Relaxed structures: Fm-3m Cu(111) on Pmmn TaNi3(100)

4 cells of Cu(111) on 1 of TaNi3(100), with [1-21] along [001]; the film is strained by +2.8% and −0.1% in the plane and −0.8% along its normal. The learned potential PET-MAD placed the film on the substrate, for up to three pairs of terminations. DFT then relaxed up to 6 Å on each side of the interface, with the rest of the substrate held and the rest of the film rigid, and the same atoms of each slab alone.

The slab of Pmmn TaNi3(100) alone (18 Ni and 6 Ta atoms), relaxed in r2SCAN+rVV10:
24
Lattice="4.4928 0 0 0 5.0429 0 0 0 24" pbc="T T F"
Ni 1.52 1.3 6.795
Ni 3.728 2.522 6.786
Ni 1.52 3.746 6.793
Ta 3.808 0.001 6.855
Ta 0.674 2.523 8.845
Ni 0.789 0.001 8.854
Ni 2.963 1.256 8.863
Ni 2.963 3.787 8.862
Ni 1.535 1.257 10.95
Ni 1.534 3.786 10.949
Ta 3.814 0.001 10.958
Ni 3.681 2.522 10.954
Ta 0.68 2.522 13.048
Ni 0.819 0 13.052
Ni 2.956 1.266 13.055
Ni 2.956 3.778 13.055
Ni 1.525 1.264 15.144
Ni 1.525 3.779 15.144
Ta 3.817 0 15.157
Ni 3.696 2.522 15.158
Ni 0.77 0 17.233
Ni 2.996 1.205 17.204
Ta 0.697 2.522 17.152
Ni 2.996 3.838 17.204
